Relaxed surfaces of SbLaS (P4/nmm)

Miller indices refer to the conventional cell with roughly a = 4.2 Å, c = 8.8 Å. A slab's termination, or an adsorbate's site, needn't be the most stable one. Unless it was free, the lattice is the bulk crystal's, which may come from another functional.

A (001) slab (4 La, 4 S and 4 Sb atoms), relaxed in r2SCAN+rVV10:
12
Lattice="4.1786 0 0 0 4.1786 0 0 0 31.3797" pbc="T T F"
S 3.134 3.134 7.779
La 1.045 1.045 8.435
Sb 3.134 1.045 11.171
Sb 1.045 3.134 11.171
La 3.134 3.134 13.941
S 1.045 1.045 14.527
S 3.134 3.134 16.853
La 1.045 1.045 17.438
Sb 3.134 1.045 20.209
Sb 1.045 3.134 20.209
La 3.134 3.134 22.945
S 1.045 1.045 23.601

A (111) slab (10 La, 10 S and 10 Sb atoms), relaxed in r2SCAN+rVV10:
30
Lattice="5.9094 0 0 2.9547 9.5036 0 0 0 27.9586" pbc="T T F"
La 5.909 2.112 8.139
S 2.955 2.656 8.059
Sb 4.484 8.494 8.314
Sb 7.334 8.494 8.314
S 5.909 4.791 8.859
La 2.955 5.364 8.996
La 2.955 1.176 10.659
S 5.909 1.752 10.895
Sb 4.402 7.656 11.086
Sb 7.416 7.656 11.086
S 2.955 3.997 11.542
La 5.909 4.569 11.746
La 5.909 0.307 13.462
S 2.955 0.898 13.616
Sb 4.473 6.748 13.979
Sb 7.346 6.748 13.979
S 5.909 3.094 14.343
La 2.955 3.685 14.497
La 5.909 8.926 16.212
S 2.955 9.498 16.416
Sb 4.402 5.839 16.872
Sb 7.416 5.839 16.872
S 2.955 2.24 17.063
La 5.909 2.815 17.3
La 2.955 8.131 18.963
S 5.909 8.704 19.1
Sb 4.484 5.001 19.645
Sb 7.334 5.001 19.645
La 2.955 1.88 19.82
S 5.909 1.335 19.899

A (110) slab (20 La, 20 S and 20 Sb atoms), relaxed in r2SCAN+rVV10:
60
Lattice="9.0326 0 0 0 11.8189 0 0 0 30.4136" pbc="T T F"
Sb 0.044 1.387 7.862
Sb 0.044 10.388 7.887
S 5.669 2.991 9.416
S 3.34 5.906 9.364
S 5.669 8.813 9.429
La 6.297 11.804 9.426
La 2.865 2.894 9.471
La 2.859 8.91 9.489
S 3.456 11.808 9.47
La 6.125 5.904 9.558
Sb 0.007 4.394 10.62
Sb 0.025 1.502 10.701
Sb 9.03 7.406 10.677
Sb 0.022 10.305 10.747
S 3.355 2.944 12.285
La 6.285 2.924 12.285
La 2.733 5.906 12.26
S 5.672 5.906 12.301
S 3.353 8.863 12.305
La 6.29 8.89 12.299
La 2.78 11.809 12.3
S 5.716 11.813 12.306
Sb 0 4.452 13.587
Sb 9.031 7.378 13.609
Sb 0.007 1.438 13.755
Sb -0.001 10.365 13.796
La 2.759 2.964 15.188
S 5.674 2.956 15.192
S 3.36 5.912 15.185
La 6.29 5.917 15.204
La 2.743 8.857 15.21
S 5.672 8.861 15.229
S 3.359 11.817 15.222
La 6.274 11.81 15.226
Sb 0.001 4.409 16.617
Sb 9.025 1.517 16.659
Sb 0.001 7.395 16.805
Sb 0 10.322 16.827
La 2.748 0.03 18.128
S 5.678 0.011 18.128
S 3.317 2.961 18.108
La 6.253 2.965 18.113
La 2.743 5.883 18.114
S 5.68 5.911 18.108
S 3.36 8.867 18.113
La 6.3 8.868 18.153
Sb 9.007 1.453 19.712
Sb 9.011 4.468 19.667
Sb 0.002 7.368 19.736
Sb 9.025 10.38 19.794
La 6.167 0.061 20.943
S 5.576 2.966 20.943
La 6.173 5.864 20.925
La 2.908 8.869 20.856
La 2.735 2.969 20.988
S 3.364 5.961 20.985
S 5.692 8.868 21.05
S 3.363 11.782 20.998
Sb 8.989 4.385 22.527
Sb 8.988 1.568 22.551

A (101) slab (8 La, 8 S and 8 Sb atoms), relaxed in r2SCAN+rVV10:
24
Lattice="4.1786 0 0 0 9.9523 0 0 0 29.8899" pbc="T T F"
Sb 3.134 7.477 8.011
S 3.134 1.789 8.063
La 3.134 4.255 9.282
La 1.045 0.402 9.377
Sb 1.045 6.959 9.899
S 1.045 2.957 10.824
S 3.134 9.933 11.593
Sb 3.134 5.996 12.137
La 3.134 2.582 12.935
La 1.045 8.554 13.189
Sb 1.045 5.192 13.908
S 1.045 1.183 14.531
S 3.134 8.195 15.358
Sb 3.134 4.186 15.982
La 3.134 0.824 16.701
La 1.045 6.796 16.955
Sb 1.045 3.382 17.753
S 1.045 9.398 18.297
S 3.134 6.421 19.066
Sb 3.134 2.418 19.991
La 3.134 8.976 20.513
La 1.045 5.123 20.608
S 1.045 7.589 21.827
Sb 1.045 1.901 21.879
